Relaxed point defects in TiZr3O8 (P-1)

Each is one defect in a periodic cell, named by the atoms that it adds and removes. Nearby atoms may have rearranged, and its site needn't be the most stable one. Unless it was free, the lattice is the bulk crystal's, which may come from another functional.

One O vacancy (O63Ti8Zr24, charge +2), loosely relaxed in r2SCAN:
95
Lattice="1.5204 -0.0986 -10.6404 -9.4256 -0.2571 -5.4492 0.9699 10.0668 -5.1898" pbc="T T T"
O -5.072 8.771 -18.79
O -2.6 8.39 -17.934
Zr -6.157 7.116 -17.399
Zr -3.841 9.67 -17.039
O -7.461 5.683 -16.671
O -5.497 3.483 -16.182
O -0.122 8.667 -16.16
O -5.398 8.517 -16.059
O -5.171 5.98 -15.629
O -3.055 3.757 -15.369
O -2.984 8.829 -15.265
O 2.197 8.959 -15.195
Ti -6.771 -0.15 -15.002
Ti -6.696 4.941 -14.983
Zr -1.459 4.975 -14.839
Zr -4.383 2.496 -14.476
Zr -4.292 7.519 -14.371
Zr 0.89 7.571 -14.429
O -7.775 1.075 -13.962
O -2.787 1.256 -13.964
O -7.615 6.256 -14.034
O -2.672 6.297 -13.903
O -0.883 3.349 -13.7
O -5.961 3.743 -13.54
O -0.684 8.548 -13.453
O -5.847 8.781 -13.449
O -5.341 1.248 -13.015
O -0.221 5.911 -13.041
O -5.282 6.311 -12.87
O -3.473 3.392 -12.715
O 1.468 3.443 -12.582
O -3.369 8.408 -12.623
O 1.625 8.537 -12.538
Zr -6.914 2.272 -12.297
Zr -1.875 2.131 -12.215
Zr -1.791 7.103 -12.15
Zr -6.928 7.157 -12.058
Ti 0.301 9.597 -11.803
Zr -4.651 4.692 -11.743
Ti 0.504 4.725 -11.658
Zr -4.553 9.736 -11.685
O -8.214 5.7 -11.378
O -3.257 0.884 -11.302
O -3.091 5.911 -11.208
O -0.981 3.673 -10.964
O -0.99 8.656 -10.869
O -6.218 3.551 -10.843
O -6.146 8.602 -10.773
O -6.442 0.992 -10.602
O -0.799 1.122 -10.502
O -0.642 6.184 -10.402
O -5.956 6.061 -10.299
O -3.824 3.807 -10.006
O 1.376 9.207 -10.041
O 1.306 3.964 -9.902
O -3.737 8.898 -9.928
Ti -7.553 -0.195 -9.573
Zr -2.385 0.012 -9.592
Ti -7.452 4.968 -9.615
Zr -2.222 5.043 -9.475
Zr 0.016 2.524 -9.192
Zr -5.187 2.561 -9.122
Zr 0.137 7.641 -9.128
Zr -5.057 7.595 -9.048
O -8.553 1.161 -8.788
O -8.397 6.268 -8.696
O -3.601 1.286 -8.641
O -3.442 6.354 -8.563
O -1.628 3.384 -8.397
O -1.506 8.458 -8.312
O -6.713 3.806 -8.238
O -1.105 0.925 -7.82
O -6.186 1.249 -7.715
O -0.969 5.936 -7.711
O -6.041 6.371 -7.558
O -4.257 3.416 -7.408
O 0.677 3.41 -7.213
O 0.847 8.603 -7.234
Zr -2.634 2.198 -6.905
Zr -7.799 2.149 -6.845
Zr -2.504 7.225 -6.826
Zr -5.439 4.736 -6.447
Ti -0.255 4.792 -6.314
Ti -0.145 9.864 -6.263
O -9.132 0.764 -6.057
O -3.937 0.911 -5.986
O -3.831 5.957 -5.928
O -1.759 3.706 -5.634
O -1.454 1.124 -5.249
O -6.821 1.049 -5.092
O -1.397 6.225 -5.095
O 0.528 4.019 -4.582
Zr -3.11 0.044 -4.229
Zr -0.772 2.584 -3.866
O -1.863 0.937 -2.471

One O vacancy (O63Ti8Zr24, charge +1, atomic moments summing to 0.7 μB), loosely relaxed in r2SCAN:
95
Lattice="1.5204 -0.0986 -10.6404 -9.4256 -0.2571 -5.4492 0.9699 10.0668 -5.1898" pbc="T T T"
O -5.065 8.773 -18.801
O -2.604 8.382 -17.933
Zr -6.152 7.099 -17.398
Zr -3.829 9.673 -17.03
O -7.452 5.661 -16.677
O -5.5 3.476 -16.182
O -0.127 8.668 -16.163
O -5.394 8.525 -16.076
O -5.174 5.982 -15.626
O -3.068 3.764 -15.355
O -2.979 8.834 -15.26
O 2.185 8.967 -15.192
Ti -6.777 -0.152 -15.007
Ti -6.699 4.929 -14.966
Zr -1.467 4.987 -14.833
Zr -4.393 2.49 -14.469
Zr -4.294 7.528 -14.372
Zr 0.89 7.572 -14.418
O -7.769 1.088 -13.995
O -2.789 1.255 -13.97
O -7.625 6.242 -14.035
O -2.664 6.316 -13.902
O -0.888 3.36 -13.697
O -5.975 3.726 -13.539
O -0.675 8.544 -13.479
O -5.846 8.773 -13.466
O -5.352 1.243 -13.002
O -0.216 5.914 -13.035
O -5.282 6.298 -12.883
O -3.478 3.383 -12.71
O 1.46 3.44 -12.581
O -3.37 8.414 -12.621
O 1.655 8.492 -12.536
Zr -6.943 2.212 -12.253
Zr -1.87 2.125 -12.22
Zr -1.764 7.144 -12.137
Zr -6.925 7.156 -12.073
Zr -4.658 4.687 -11.75
Ti 0.416 9.647 -11.767
Ti 0.502 4.726 -11.653
Zr -4.563 9.734 -11.692
O -8.216 5.706 -11.383
O -3.233 0.873 -11.307
O -3.083 5.911 -11.231
O -0.989 3.666 -10.96
O -6.241 3.557 -10.854
O -6.153 8.599 -10.783
O -0.971 8.673 -10.842
O -6.316 1.016 -10.543
O -0.786 1.123 -10.506
O -0.643 6.175 -10.406
O -5.951 6.062 -10.309
O -3.84 3.813 -10.009
O 1.361 9.139 -9.967
O 1.297 3.958 -9.899
O -3.745 8.895 -9.932
Ti -7.563 -0.179 -9.613
Zr -2.364 0.013 -9.574
Ti -7.451 4.962 -9.63
Zr -2.233 5.05 -9.486
Zr -0.007 2.528 -9.177
Zr -5.198 2.548 -9.135
Zr -5.064 7.597 -9.053
Zr 0.117 7.645 -9.127
O -8.541 1.184 -8.821
O -3.606 1.288 -8.652
O -8.387 6.258 -8.702
O -3.443 6.362 -8.571
O -1.643 3.412 -8.391
O -1.518 8.475 -8.285
O -6.718 3.802 -8.243
O -1.116 0.964 -7.833
O -6.19 1.256 -7.701
O -0.98 5.944 -7.71
O -6.031 6.362 -7.561
O -4.262 3.41 -7.403
O 0.678 3.425 -7.215
O 0.839 8.585 -7.22
Zr -2.63 2.186 -6.906
Zr -7.804 2.151 -6.847
Zr -2.506 7.227 -6.82
Zr -5.438 4.726 -6.448
Ti -0.259 4.793 -6.323
Ti -0.152 9.854 -6.269
O -9.117 0.743 -6.087
O -3.954 0.909 -5.995
O -3.834 5.952 -5.932
O -1.768 3.716 -5.635
O -1.496 1.152 -5.221
O -6.823 1.047 -5.086
O -1.403 6.23 -5.09
O 0.521 4.027 -4.588
Zr -3.104 0.037 -4.246
Zr -0.782 2.589 -3.878
O -1.857 0.944 -2.473

One Zr vacancy (O64Ti8Zr23, charge -4), loosely relaxed in r2SCAN:
95
Lattice="1.5204 -0.0986 -10.6404 -9.4256 -0.2571 -5.4492 0.9699 10.0668 -5.1898" pbc="T T T"
O -5.143 8.645 -18.771
O -2.648 8.385 -17.928
Zr -6.169 7.076 -17.448
Zr -3.937 9.748 -17.055
O -7.475 5.674 -16.691
O -5.532 3.497 -16.162
O -0.109 8.688 -16.244
O -5.45 8.535 -16.113
O -5.181 6.022 -15.64
O -3.097 3.767 -15.324
O -2.989 8.79 -15.292
O 2.194 8.995 -15.168
Ti -6.665 -0.023 -14.863
Ti -6.67 4.915 -14.934
Zr -1.489 4.99 -14.834
Zr 0.943 7.569 -14.453
Zr -4.47 2.479 -14.393
Zr -4.343 7.585 -14.372
O -7.875 1.032 -14.168
O -7.621 6.222 -14.005
O -2.711 6.298 -13.92
O -0.889 3.344 -13.714
O -0.776 8.364 -13.692
O -5.784 3.948 -13.609
O -5.828 8.843 -13.463
O -5.401 1.002 -13.299
O -0.248 5.857 -13.028
O -5.261 6.379 -12.822
O -3.506 3.297 -12.635
O 1.442 3.438 -12.573
O -3.341 8.436 -12.628
O 1.547 8.465 -12.511
Zr -1.842 2.089 -12.213
Zr -1.745 7.171 -12.166
Zr -6.922 7.214 -12.066
Zr -4.75 4.643 -11.754
Zr -4.597 9.738 -11.731
Ti 0.507 4.739 -11.642
Ti 0.671 9.818 -11.553
O -8.333 0.592 -11.408
O -3.199 0.811 -11.372
O -8.208 5.767 -11.363
O -3.067 5.866 -11.286
O -0.979 3.66 -10.965
O -0.908 8.695 -10.891
O -6.151 8.636 -10.758
O -6.268 3.632 -10.706
O -0.786 1.129 -10.481
O -0.654 6.163 -10.419
O -5.894 0.873 -10.262
O -5.933 6.114 -10.312
O -3.843 3.809 -10.025
O 1.311 3.972 -9.902
O -3.764 8.897 -9.948
Ti -7.526 0 -9.833
O 1.378 9 -9.818
Ti -7.38 4.867 -9.701
Zr -2.369 -0.045 -9.594
Zr -2.257 5.028 -9.514
Zr -5.213 2.534 -9.157
Zr 0.045 2.565 -9.106
Zr 0.103 7.607 -9.114
Zr -5.086 7.604 -9.041
O -8.468 1.26 -8.786
O -3.562 1.282 -8.682
O -8.363 6.263 -8.693
O -3.462 6.363 -8.603
O -1.735 3.348 -8.455
O -1.569 8.447 -8.345
O -6.737 3.81 -8.179
O -1.129 0.852 -7.777
O -1.035 5.955 -7.721
O -6.124 1.334 -7.625
O -6.006 6.328 -7.548
O -4.251 3.396 -7.377
O 0.533 3.579 -7.311
O 0.786 8.563 -7.192
Zr -7.787 2.158 -6.852
Zr -2.608 2.155 -6.924
Zr -2.532 7.248 -6.826
Zr -5.447 4.693 -6.43
Ti -0.226 4.794 -6.329
Ti -0.088 9.879 -6.199
O -9.046 0.734 -6.11
O -3.923 0.862 -6.038
O -3.831 5.921 -5.959
O -1.783 3.704 -5.641
O -6.767 1.096 -5.163
O -1.52 1.164 -5.167
O -1.455 6.262 -5.085
O 0.477 4.083 -4.555
Zr -3.107 0.025 -4.269
Zr -0.755 2.604 -3.882
O -4.257 1.383 -3.37
O -1.825 0.931 -2.46

One Ti vacancy (O64Ti7Zr24, charge -4), loosely relaxed in r2SCAN:
95
Lattice="1.5204 -0.0986 -10.6404 -9.4256 -0.2571 -5.4492 0.9699 10.0668 -5.1898" pbc="T T T"
O -4.998 8.595 -18.551
Zr -6.109 7.162 -17.428
Zr -3.88 9.645 -17.051
O -7.491 5.753 -16.661
O -5.609 3.574 -16.193
O -0.2 8.652 -16.205
O -5.455 8.555 -16
O -5.164 6.038 -15.65
O -3.146 3.779 -15.316
O -3.029 8.817 -15.268
O 2.15 8.824 -15.272
Ti -6.694 4.943 -14.969
Zr -1.526 4.99 -14.826
Zr -4.491 2.433 -14.483
Zr 0.872 7.565 -14.451
Zr -4.349 7.555 -14.33
O -7.77 1.393 -14.022
O -7.626 6.231 -13.992
O -2.72 6.303 -13.909
O -0.913 3.363 -13.734
O -5.957 3.791 -13.575
O -0.801 8.396 -13.649
O -5.888 8.777 -13.445
O -5.345 1.257 -12.958
O -0.278 5.888 -13.022
O -5.305 6.307 -12.856
O -3.483 3.355 -12.679
O 1.461 3.498 -12.565
O -3.375 8.411 -12.608
O 1.567 8.506 -12.512
Zr -7.081 2.068 -12.272
Zr -1.851 2.082 -12.259
Zr -1.763 7.182 -12.139
Zr -6.954 7.208 -12.036
Zr -4.705 4.65 -11.777
Ti 0.513 4.762 -11.638
Zr -4.61 9.744 -11.645
Ti 0.656 9.816 -11.575
O -8.311 0.676 -11.403
O -3.169 0.794 -11.377
O -8.241 5.761 -11.304
O -3.08 5.878 -11.273
O -0.997 3.662 -11.009
O -6.28 3.519 -10.872
O -0.846 8.727 -10.902
O -6.017 8.488 -10.802
O -0.757 1.093 -10.501
O -6.017 0.976 -10.446
O -0.689 6.205 -10.399
O -5.952 6.014 -10.274
O -3.871 3.829 -10.003
O 1.233 4.079 -9.886
O -3.722 8.906 -9.899
O 1.409 9.094 -9.822
Zr -2.355 -0.057 -9.624
Ti -7.477 -0.036 -9.619
Ti -7.426 4.977 -9.579
Zr -2.246 5.046 -9.504
Zr -5.189 2.508 -9.173
Zr 0.054 2.523 -9.191
Zr 0.152 7.649 -9.116
Zr -5.118 7.654 -9.018
O -8.526 1.247 -8.792
O -3.541 1.297 -8.714
O -8.426 6.224 -8.653
O -3.467 6.346 -8.596
O -1.67 3.387 -8.418
O -1.54 8.418 -8.367
O -6.714 3.726 -8.238
O -6.207 1.148 -7.85
O -1.083 0.863 -7.803
O -0.997 5.934 -7.695
O -6.075 6.224 -7.616
O -4.282 3.334 -7.352
O -4.072 8.477 -7.287
O 0.651 3.572 -7.215
O 0.81 8.568 -7.228
Zr -2.588 2.146 -6.936
Zr -7.756 2.116 -6.845
Zr -2.499 7.239 -6.835
Zr -5.458 4.682 -6.445
Ti -0.259 4.826 -6.277
O -9.154 0.862 -6.22
O -3.85 0.817 -6.07
Ti 0.013 9.875 -6.07
O -3.842 5.916 -5.963
O -1.781 3.708 -5.642
O -6.538 1.221 -5.32
O -1.489 1.189 -5.202
O -1.448 6.212 -5.078
O 0.507 4.05 -4.553
Zr -3.074 0.043 -4.242
Zr -0.784 2.604 -3.857
O -4.325 1.369 -3.395
O -1.898 0.948 -2.536

One interstitial O atom (O65Ti8Zr24, charge -2), loosely relaxed in r2SCAN:
97
Lattice="1.5204 -0.0986 -10.6404 -9.4256 -0.2571 -5.4492 0.9699 10.0668 -5.1898" pbc="T T T"
O -5.124 8.821 -18.79
O -2.675 8.428 -17.955
Zr -6.144 7.114 -17.388
Zr -3.86 9.763 -17.005
O -7.459 5.665 -16.711
O -0.264 8.804 -16.373
O -5.538 3.475 -16.155
O -5.398 8.562 -16.075
O -5.199 6.003 -15.603
O -3.136 3.768 -15.314
O -2.993 8.838 -15.272
O 2.056 8.921 -15.155
Ti -6.906 -0.18 -15.001
Ti -6.689 4.913 -14.955
Zr -1.509 4.991 -14.857
Zr -4.477 2.487 -14.392
Zr 0.969 7.266 -14.386
Zr -4.312 7.573 -14.371
O -7.785 1.151 -14.059
O -2.854 1.232 -13.956
O -7.621 6.209 -14.009
O -2.705 6.304 -13.907
O -0.903 3.345 -13.744
O -0.716 8.333 -13.719
O -5.962 3.835 -13.548
O -5.839 8.844 -13.464
O -0.247 5.901 -13.006
O -5.454 1.361 -12.839
O -5.261 6.371 -12.845
O -3.478 3.383 -12.684
O 1.453 3.395 -12.559
O -3.349 8.458 -12.631
O 1.546 8.44 -12.48
Zr -1.872 2.114 -12.233
Zr -1.732 7.209 -12.169
Zr -7.21 2.222 -12.092
Zr -6.933 7.159 -12.055
Zr -4.652 4.719 -11.744
Ti 0.51 4.733 -11.65
Zr -4.581 9.737 -11.672
Ti 0.634 9.767 -11.599
O -8.289 0.57 -11.46
O -8.237 5.721 -11.383
O -3.214 0.883 -11.293
O -3.038 5.925 -11.247
O -0.988 3.675 -10.976
O -0.904 8.745 -10.912
O -6.156 3.577 -10.848
O -6.204 8.613 -10.776
O -0.786 1.13 -10.496
O -8.453 3.093 -10.528
O -0.633 6.182 -10.415
O -6.085 1.007 -10.28
O -5.979 6.061 -10.315
O -3.828 3.849 -9.991
O 1.309 3.959 -9.969
O -3.78 8.891 -9.935
O 1.378 9.017 -9.827
Ti -7.567 -0.09 -9.667
Ti -7.582 4.788 -9.699
Zr -2.315 -0.068 -9.577
Zr -2.236 5.062 -9.477
Zr -0.008 2.575 -9.216
Zr -5.154 2.544 -9.115
Zr -5.15 7.602 -9.056
Zr 0.113 7.597 -9.101
O -8.536 1.156 -8.703
O -8.136 6.411 -8.656
O -3.568 1.257 -8.638
O -3.497 6.376 -8.615
O -1.707 3.336 -8.455
O -1.563 8.435 -8.381
O -6.736 3.826 -8.249
O -1.107 0.84 -7.78
O -1.043 5.908 -7.717
O -6.152 1.34 -7.554
O -5.958 6.419 -7.462
O -4.244 3.395 -7.359
O 0.63 3.589 -7.439
O 0.774 8.516 -7.175
Zr -2.609 2.141 -6.909
Zr -2.603 7.264 -6.877
Zr -7.831 2.097 -6.77
Zr -5.469 4.703 -6.445
Ti -0.238 9.814 -6.274
Ti -0.282 4.806 -6.235
O -9.147 0.693 -6.074
O -3.945 0.891 -5.984
O -3.888 5.903 -5.963
O -1.783 3.739 -5.687
O -1.627 6.414 -5.214
O -1.516 1.234 -5.145
O -6.872 1.036 -5.002
Zr -3.098 0.066 -4.242
O -0.15 4.969 -4.108
Zr -0.657 2.742 -3.893
O -1.916 0.903 -2.468

One interstitial O atom (O65Ti8Zr24, charge -1, atomic moments summing to 0.9 μB), loosely relaxed in r2SCAN:
97
Lattice="1.5204 -0.0986 -10.6404 -9.4256 -0.2571 -5.4492 0.9699 10.0668 -5.1898" pbc="T T T"
O -5.101 8.816 -18.795
O -2.646 8.418 -17.947
Zr -6.183 7.119 -17.412
Zr -3.863 9.735 -17.016
O -7.467 5.678 -16.706
O -0.164 8.739 -16.261
O -5.523 3.484 -16.161
O -5.41 8.553 -16.095
O -5.201 6.005 -15.606
O -3.118 3.774 -15.32
O -2.998 8.835 -15.279
O 2.116 9.002 -15.161
Ti -6.835 -0.122 -14.984
Ti -6.691 4.919 -14.952
Zr -1.487 4.991 -14.835
Zr -4.456 2.504 -14.406
Zr 0.892 7.533 -14.432
Zr -4.314 7.56 -14.374
O -7.771 1.168 -14.051
O -2.846 1.231 -13.956
O -7.63 6.214 -14.008
O -2.704 6.293 -13.896
O -0.907 3.326 -13.74
O -0.779 8.394 -13.671
O -5.949 3.831 -13.553
O -5.828 8.838 -13.475
O -0.228 5.899 -13.04
O -5.454 1.338 -12.87
O -5.272 6.366 -12.837
O -3.472 3.382 -12.689
O 1.452 3.403 -12.568
O -3.357 8.441 -12.629
O 1.539 8.496 -12.509
Zr -1.871 2.119 -12.229
Zr -1.744 7.187 -12.159
Zr -7.167 2.188 -12.089
Zr -6.945 7.145 -12.051
Zr -4.653 4.706 -11.757
Ti 0.51 4.74 -11.662
Zr -4.587 9.729 -11.696
Ti 0.599 9.798 -11.587
O -8.328 0.61 -11.441
O -8.227 5.664 -11.401
O -3.216 0.87 -11.309
O -3.062 5.929 -11.234
O -0.99 3.678 -10.983
O -6.159 3.572 -10.859
O -0.905 8.725 -10.896
O -6.19 8.605 -10.781
O -0.796 1.134 -10.503
O -8.449 3.086 -10.404
O -0.644 6.176 -10.414
O -6.098 1.011 -10.313
O -6.006 6.056 -10.287
O -3.83 3.84 -10.001
O 1.306 3.968 -9.963
O -3.774 8.877 -9.946
O 1.385 9.007 -9.845
Ti -7.567 -0.107 -9.668
Ti -7.549 4.846 -9.673
Zr -2.359 -0.022 -9.58
Zr -2.247 5.055 -9.481
Zr -0.003 2.572 -9.221
Zr -5.176 2.556 -9.121
Zr -5.126 7.599 -9.051
Zr 0.11 7.605 -9.112
O -8.549 1.102 -8.679
O -8.283 6.387 -8.706
O -3.591 1.279 -8.647
O -3.486 6.369 -8.586
O -1.689 3.352 -8.445
O -1.554 8.443 -8.342
O -6.74 3.841 -8.244
O -1.12 0.863 -7.786
O -1.038 5.911 -7.7
O -6.157 1.336 -7.582
O -6.009 6.413 -7.492
O -4.254 3.414 -7.368
O 0.654 3.557 -7.409
O 0.788 8.534 -7.17
Zr -2.632 2.152 -6.912
Zr -7.819 2.126 -6.79
Zr -2.574 7.254 -6.843
Zr -5.46 4.725 -6.436
Ti -0.286 4.776 -6.303
Ti -0.183 9.85 -6.271
O -9.132 0.737 -6.063
O -3.956 0.887 -5.993
O -3.873 5.931 -5.94
O -1.784 3.707 -5.695
O -1.536 1.182 -5.159
O -1.558 6.366 -5.145
O -6.842 1.046 -5.018
Zr -3.13 0.039 -4.246
O -0.126 4.765 -4.203
Zr -0.716 2.612 -3.861
O -1.883 0.925 -2.474

One interstitial O atom (O65Ti8Zr24, charge -3, atomic moments summing to 0.9 μB), loosely relaxed in r2SCAN:
97
Lattice="1.5204 -0.0986 -10.6404 -9.4256 -0.2571 -5.4492 0.9699 10.0668 -5.1898" pbc="T T T"
O -5.13 8.825 -18.794
O -2.674 8.429 -17.958
Zr -6.149 7.107 -17.389
Zr -3.855 9.756 -17.008
O -7.458 5.656 -16.706
O -0.274 8.826 -16.411
O -5.544 3.479 -16.14
O -5.386 8.557 -16.08
O -5.204 6.003 -15.608
O -3.147 3.778 -15.308
O -2.991 8.845 -15.272
O 2.046 8.937 -15.162
Ti -6.907 -0.171 -15.009
Ti -6.688 4.912 -14.948
Zr -1.485 4.978 -14.885
Zr -4.479 2.496 -14.382
Zr 0.992 7.237 -14.397
Zr -4.303 7.565 -14.381
O -7.785 1.15 -14.05
O -2.857 1.237 -13.952
O -7.625 6.202 -13.997
O -2.692 6.307 -13.931
O -0.922 3.358 -13.714
O -0.705 8.335 -13.739
O -5.955 3.841 -13.545
O -5.831 8.833 -13.467
O -0.238 5.905 -13.02
O -5.252 6.367 -12.865
O -5.454 1.36 -12.831
O -3.488 3.377 -12.664
O -3.343 8.454 -12.636
O 1.448 3.381 -12.55
O 1.539 8.425 -12.486
Zr -1.871 2.12 -12.224
Zr -1.721 7.202 -12.192
Zr -7.219 2.198 -12.077
Zr -6.921 7.184 -12.066
Zr -4.66 4.732 -11.732
Zr -4.573 9.731 -11.674
Ti 0.505 4.728 -11.649
Ti 0.626 9.746 -11.6
O -8.281 0.529 -11.467
O -3.215 0.884 -11.292
O -8.282 5.879 -11.326
O -3.02 5.916 -11.261
O -0.992 3.679 -10.96
O -6.191 3.594 -10.853
O -0.913 8.734 -10.925
O -6.214 8.64 -10.78
O -0.785 1.143 -10.486
O -8.503 3 -10.516
O -0.618 6.176 -10.445
O -6.098 1.013 -10.274
O -5.926 6.091 -10.349
O -3.841 3.861 -9.974
O 1.309 3.958 -9.972
O -3.787 8.896 -9.934
Ti -7.613 4.784 -9.762
O 1.378 8.983 -9.835
Ti -7.58 -0.107 -9.67
Zr -2.311 -0.062 -9.576
Zr -2.224 5.073 -9.47
Zr -0.003 2.582 -9.195
Zr -5.172 2.556 -9.099
Zr -5.161 7.601 -9.061
Zr 0.089 7.57 -9.089
O -8.542 1.119 -8.692
O -3.563 1.26 -8.639
O -8.141 6.414 -8.636
O -3.508 6.382 -8.633
O -1.696 3.348 -8.437
O -1.572 8.453 -8.397
O -6.721 3.783 -8.206
O -1.094 0.846 -7.777
O -1.045 5.957 -7.777
O -6.143 1.317 -7.551
O -5.958 6.421 -7.464
O 0.677 3.602 -7.436
O -4.238 3.385 -7.346
O 0.779 8.556 -7.195
Zr -2.597 2.15 -6.898
Zr -2.586 7.25 -6.898
Zr -7.81 2.114 -6.779
Zr -5.479 4.696 -6.459
Ti -0.232 9.821 -6.271
Ti -0.217 4.786 -6.155
O -9.142 0.715 -6.066
O -3.942 0.892 -5.983
O -3.881 5.894 -5.985
O -1.83 3.714 -5.658
O -1.617 6.417 -5.232
O -1.508 1.205 -5.142
O -6.865 1.048 -4.997
Zr -3.102 0.074 -4.24
O -0.181 4.94 -4.086
Zr -0.68 2.717 -3.874
O -1.911 0.927 -2.473

One interstitial Zr atom (O64Ti8Zr25, charge +4), loosely relaxed in r2SCAN:
97
Lattice="1.5204 -0.0986 -10.6404 -9.4256 -0.2571 -5.4492 0.9699 10.0668 -5.1898" pbc="T T T"
O -4.982 8.812 -19.157
Zr -6.586 9.729 -18.365
Zr -6.152 6.911 -17.369
Zr -3.637 9.8 -17.082
O -7.491 5.642 -16.632
O -5.518 8.782 -16.583
O -0.14 8.635 -16.161
O -5.534 3.551 -16.14
O -5.206 6.078 -15.645
O -3.113 3.703 -15.311
O -2.996 8.82 -15.342
O 2.162 9.048 -15.05
Ti -6.701 4.869 -14.94
Zr -1.489 4.935 -14.79
O -7.744 1.176 -14.408
Zr -4.489 2.498 -14.409
Zr -4.178 7.468 -14.383
Zr 0.868 7.508 -14.443
O -7.638 6.196 -13.999
O -3.047 1.094 -13.769
O -2.696 6.178 -13.773
O -5.685 8.829 -13.751
O -0.921 3.289 -13.701
O -0.761 8.352 -13.628
O -5.994 3.756 -13.488
O -0.208 5.862 -13.042
O -5.724 1.19 -12.898
O -5.235 6.313 -12.912
O -3.516 3.357 -12.699
O -3.249 8.423 -12.689
O 1.469 3.489 -12.64
O 1.561 8.476 -12.462
Zr -1.89 2.155 -12.161
Zr -6.929 7.058 -12.165
Zr -1.703 7.125 -12.128
Zr -7.05 2.442 -11.981
Zr -4.363 9.813 -11.843
Zr -4.557 4.755 -11.734
O -8.304 0.725 -11.569
Ti 0.5 4.741 -11.645
O -8.233 5.733 -11.307
Ti 0.358 9.846 -11.315
O -3.246 0.998 -11.13
O -3.089 6.013 -11.121
O -6.067 8.663 -11.126
O -0.987 3.667 -10.946
O -0.99 8.696 -10.79
O -6.129 3.697 -10.747
O -0.782 1.08 -10.506
O -0.617 6.178 -10.403
O -6.058 1.118 -10.343
O -5.971 6.158 -10.331
O -3.736 3.813 -10.015
O -3.733 8.878 -10.017
O 1.292 3.98 -9.926
O 1.364 9.083 -9.848
Ti -7.459 -0.038 -9.739
Ti -7.389 4.999 -9.592
Zr -2.345 -0.035 -9.493
Zr -2.186 5.043 -9.447
Zr -0.005 2.561 -9.242
Zr -5.081 2.557 -9.102
Zr -4.959 7.558 -9.092
Zr 0.116 7.609 -9.057
O -8.469 1.232 -8.844
O -8.41 6.217 -8.631
O -3.588 1.191 -8.489
O -3.424 6.32 -8.491
O -1.644 3.368 -8.36
O -6.678 3.807 -8.194
O -1.462 8.546 -8.157
O -1.061 0.821 -7.737
O -6.129 1.335 -7.668
O -0.968 5.963 -7.701
O -6.008 6.34 -7.594
O -4.173 3.441 -7.357
O 0.685 3.538 -7.319
O -4.076 8.492 -7.348
O 0.851 8.533 -7.144
Zr -2.58 2.196 -6.871
Zr -7.745 2.261 -6.933
Zr -2.529 7.188 -6.778
O -9.11 0.697 -6.397
Zr -5.401 4.709 -6.421
Ti -0.322 9.78 -6.399
Ti -0.245 4.81 -6.317
O -3.927 0.997 -5.857
O -3.893 5.986 -5.823
O -1.689 3.688 -5.581
O -6.791 1.112 -5.176
Ti -8.141 -0.158 -5.115
O -1.512 1.126 -5.104
O -1.427 6.181 -5.088
O 0.696 3.934 -4.683
Zr -3.232 0.054 -4.127
Zr -0.705 2.648 -3.846
O -1.965 0.956 -2.469

One interstitial Zr atom (O64Ti8Zr25, charge +3, atomic moments summing to 0.9 μB), loosely relaxed in r2SCAN:
97
Lattice="1.5204 -0.0986 -10.6404 -9.4256 -0.2571 -5.4492 0.9699 10.0668 -5.1898" pbc="T T T"
O -5.038 8.74 -19.019
Zr -6.732 9.69 -18.354
Zr -6.146 6.91 -17.386
Zr -3.717 9.758 -17.061
O -7.465 5.611 -16.663
O -5.615 8.789 -16.532
O -5.524 3.543 -16.155
O -0.138 8.648 -16.169
O -5.2 6.087 -15.645
O -3.098 3.728 -15.308
O -3.041 8.826 -15.312
O 2.113 9.091 -14.976
Ti -6.707 4.887 -14.948
Zr -1.477 4.952 -14.801
Zr -4.469 2.507 -14.422
Zr 0.855 7.507 -14.434
O -7.712 1.242 -14.35
Zr -4.184 7.455 -14.344
O -7.628 6.217 -14.012
O -2.947 1.178 -13.875
O -2.688 6.188 -13.783
O -0.897 3.322 -13.696
O -0.802 8.347 -13.658
O -5.712 8.82 -13.685
O -5.977 3.774 -13.511
O -0.2 5.871 -13.043
O -5.628 1.202 -12.945
O -5.242 6.313 -12.888
O -3.513 3.355 -12.684
O 1.473 3.46 -12.621
O -3.277 8.403 -12.647
O 1.488 8.369 -12.442
Zr -1.882 2.147 -12.198
Zr -7.015 2.403 -12.054
Zr -6.93 7.086 -12.141
Zr -1.681 7.148 -12.11
Zr -4.437 9.765 -11.81
Zr -4.568 4.748 -11.727
Ti 0.499 4.723 -11.655
O -8.293 0.792 -11.541
O -8.221 5.737 -11.319
Ti 0.417 9.851 -11.307
O -3.209 0.914 -11.233
O -3.063 5.987 -11.15
O -6.118 8.644 -11.006
O -0.997 3.667 -10.95
O -6.149 3.658 -10.769
O -0.996 8.684 -10.765
O -0.767 1.099 -10.532
O -6.01 1.078 -10.37
O -0.601 6.173 -10.401
O -5.953 6.126 -10.325
O -3.754 3.829 -10
O -3.763 8.887 -9.98
O 1.279 3.994 -9.919
O 1.371 9.107 -9.807
Ti -7.44 -0.036 -9.716
Ti -7.391 4.99 -9.598
Zr -2.33 -0.045 -9.543
Zr -2.186 5.058 -9.454
Zr -0.018 2.568 -9.239
Zr -5.087 2.549 -9.113
Zr -5.001 7.568 -9.071
Zr 0.103 7.623 -9.055
O -8.458 1.249 -8.844
O -8.397 6.225 -8.654
O -3.521 1.249 -8.582
O -3.424 6.341 -8.515
O -1.633 3.397 -8.353
O -6.681 3.785 -8.207
O -1.481 8.555 -8.161
O -0.991 0.827 -7.784
O -6.119 1.294 -7.701
O -0.967 5.981 -7.708
O -6.007 6.3 -7.6
O -4.183 3.411 -7.348
O 0.704 3.561 -7.315
O -4.105 8.486 -7.325
O 0.834 8.528 -7.127
Zr -7.732 2.235 -6.944
Zr -2.568 2.171 -6.895
Zr -2.526 7.204 -6.791
O -9.094 0.687 -6.36
Zr -5.393 4.696 -6.423
Ti -0.297 9.818 -6.387
Ti -0.242 4.81 -6.32
O -3.91 0.924 -5.958
O -3.883 5.985 -5.845
O -1.701 3.694 -5.603
O -6.745 1.124 -5.189
O -1.537 1.156 -5.124
O -1.427 6.193 -5.099
Ti -8.16 -0.083 -4.965
O 0.644 3.983 -4.652
Zr -3.198 0.044 -4.183
Zr -0.716 2.64 -3.862
O -1.917 0.964 -2.49
